Relaxed structures from a DFT study of P2 adsorbed on Ru(0001)

They can include metastable forms and reference structures, such as a clean host or a free molecule. Learned potentials proposed many of the starting structures, and made any amorphous part.

A slab (P2Ru64), relaxed in rev-vdW-DF2 with the first 32 atoms held:
66
Lattice="10.8425 0 0 -5.4212 9.3898 0 0 0 22.5" pbc="T T F"
Ru 0 1.565 6
Ru 2.711 1.565 6
Ru 5.421 1.565 6
Ru 8.132 1.565 6
Ru -1.355 3.912 6
Ru 1.355 3.912 6
Ru 4.066 3.912 6
Ru 6.777 3.912 6
Ru -2.711 6.26 6
Ru 0 6.26 6
Ru 2.711 6.26 6
Ru 5.421 6.26 6
Ru -4.066 8.607 6
Ru -1.355 8.607 6
Ru 1.355 8.607 6
Ru 4.066 8.607 6
Ru 1.355 0.783 8.138
Ru 4.066 0.783 8.138
Ru 6.777 0.783 8.138
Ru 9.487 0.783 8.138
Ru 0 3.13 8.138
Ru 2.711 3.13 8.138
Ru 5.421 3.13 8.138
Ru 8.132 3.13 8.138
Ru -1.355 5.477 8.138
Ru 1.355 5.477 8.138
Ru 4.066 5.477 8.138
Ru 6.777 5.477 8.138
Ru -2.711 7.825 8.138
Ru 0 7.825 8.138
Ru 2.711 7.825 8.138
Ru 5.421 7.825 8.138
Ru 0.01 1.569 10.275
Ru 2.716 1.566 10.274
Ru 5.445 1.551 10.282
Ru 8.134 1.556 10.268
Ru -1.348 3.902 10.269
Ru 1.369 3.905 10.284
Ru 4.068 3.908 10.274
Ru 6.775 3.906 10.256
Ru 2.712 6.25 10.275
Ru -2.704 6.256 10.262
Ru 0.012 6.259 10.269
Ru 5.426 6.257 10.269
Ru -4.061 8.604 10.269
Ru -1.351 8.612 10.256
Ru 1.364 8.61 10.268
Ru 4.066 8.607 10.26
Ru 1.364 0.769 12.329
Ru 4.06 0.801 12.331
Ru 0.023 3.145 12.332
Ru 2.727 3.121 12.332
Ru 5.402 3.126 12.331
Ru -1.351 5.475 12.331
Ru 1.354 5.45 12.332
Ru 4.082 5.477 12.329
Ru 6.784 5.47 12.325
Ru -2.701 7.822 12.325
Ru 5.408 7.832 12.333
Ru 9.593 0.745 12.395
Ru 8.13 3.245 12.379
Ru -0.1 7.769 12.379
Ru 2.796 7.752 12.395
Ru 6.747 0.8 12.478
P 8.29 1.701 14.038
P 1.316 8.402 14.038

A slab (P2Ru64), relaxed in rev-vdW-DF2 with the first 32 atoms held:
66
Lattice="10.8425 0 0 -5.4212 9.3898 0 0 0 22.5" pbc="T T F"
Ru 0 1.565 6
Ru 2.711 1.565 6
Ru 5.421 1.565 6
Ru 8.132 1.565 6
Ru -1.355 3.912 6
Ru 1.355 3.912 6
Ru 4.066 3.912 6
Ru 6.777 3.912 6
Ru -2.711 6.26 6
Ru 0 6.26 6
Ru 2.711 6.26 6
Ru 5.421 6.26 6
Ru -4.066 8.607 6
Ru -1.355 8.607 6
Ru 1.355 8.607 6
Ru 4.066 8.607 6
Ru 1.355 0.783 8.138
Ru 4.066 0.783 8.138
Ru 6.777 0.783 8.138
Ru 9.487 0.783 8.138
Ru 0 3.13 8.138
Ru 2.711 3.13 8.138
Ru 5.421 3.13 8.138
Ru 8.132 3.13 8.138
Ru -1.355 5.477 8.138
Ru 1.355 5.477 8.138
Ru 4.066 5.477 8.138
Ru 6.777 5.477 8.138
Ru -2.711 7.825 8.138
Ru 0 7.825 8.138
Ru 2.711 7.825 8.138
Ru 5.421 7.825 8.138
Ru 2.701 1.571 10.233
Ru 0.007 1.563 10.276
Ru 5.436 1.559 10.268
Ru 8.141 1.561 10.265
Ru -1.353 3.911 10.279
Ru 1.361 3.908 10.276
Ru 4.075 3.902 10.271
Ru 6.785 3.902 10.27
Ru 2.712 6.249 10.259
Ru -2.697 6.258 10.27
Ru 0.008 6.254 10.265
Ru 5.429 6.256 10.261
Ru -4.052 8.605 10.271
Ru -1.343 8.598 10.269
Ru 1.364 8.602 10.268
Ru 4.076 8.611 10.259
Ru 1.352 0.772 12.321
Ru 4.037 0.799 12.339
Ru 9.516 0.797 12.33
Ru 0.003 3.128 12.329
Ru 2.718 3.139 12.321
Ru 8.132 3.129 12.336
Ru 5.438 3.15 12.336
Ru 1.357 5.445 12.33
Ru -1.354 5.478 12.336
Ru 4.071 5.47 12.324
Ru 6.779 5.476 12.322
Ru -2.72 7.801 12.336
Ru 5.43 7.824 12.324
Ru 2.81 7.767 12.356
Ru 6.777 0.818 12.45
Ru -0.03 7.807 12.45
P 5.126 0.169 14.244
P 1.622 8.455 14.168

A slab (P2Ru64), relaxed in rev-vdW-DF2 with the first 32 atoms held:
66
Lattice="10.8425 0 0 -5.4212 9.3898 0 0 0 22.5" pbc="T T F"
Ru 0 1.565 6
Ru 2.711 1.565 6
Ru 5.421 1.565 6
Ru 8.132 1.565 6
Ru -1.355 3.912 6
Ru 1.355 3.912 6
Ru 4.066 3.912 6
Ru 6.777 3.912 6
Ru -2.711 6.26 6
Ru 0 6.26 6
Ru 2.711 6.26 6
Ru 5.421 6.26 6
Ru -4.066 8.607 6
Ru -1.355 8.607 6
Ru 1.355 8.607 6
Ru 4.066 8.607 6
Ru 1.355 0.783 8.138
Ru 4.066 0.783 8.138
Ru 6.777 0.783 8.138
Ru 9.487 0.783 8.138
Ru 0 3.13 8.138
Ru 2.711 3.13 8.138
Ru 5.421 3.13 8.138
Ru 8.132 3.13 8.138
Ru -1.355 5.477 8.138
Ru 1.355 5.477 8.138
Ru 4.066 5.477 8.138
Ru 6.777 5.477 8.138
Ru -2.711 7.825 8.138
Ru 0 7.825 8.138
Ru 2.711 7.825 8.138
Ru 5.421 7.825 8.138
Ru 0.009 1.559 10.274
Ru 2.717 1.556 10.275
Ru 5.429 1.556 10.268
Ru 8.137 1.559 10.268
Ru -1.343 3.903 10.255
Ru 1.359 3.925 10.285
Ru 4.065 3.902 10.258
Ru 6.784 3.909 10.262
Ru -2.696 6.258 10.269
Ru 0.016 6.256 10.269
Ru 2.711 6.257 10.272
Ru 5.426 6.261 10.268
Ru -4.059 8.612 10.283
Ru -1.356 8.603 10.271
Ru 1.364 8.597 10.257
Ru 4.081 8.602 10.273
Ru 1.361 0.797 12.331
Ru 4.076 0.794 12.332
Ru 6.781 0.765 12.333
Ru 9.485 0.794 12.332
Ru 0.009 3.106 12.332
Ru 2.705 3.106 12.332
Ru 5.422 3.133 12.324
Ru 8.137 3.133 12.326
Ru 6.779 5.481 12.329
Ru -2.729 7.827 12.333
Ru 5.45 7.829 12.332
Ru -1.449 5.411 12.381
Ru 4.163 5.417 12.378
Ru -0.012 7.932 12.398
Ru 2.733 7.933 12.399
Ru 1.354 5.442 12.476
P -0.192 6.326 14.04
P 2.905 6.319 14.04
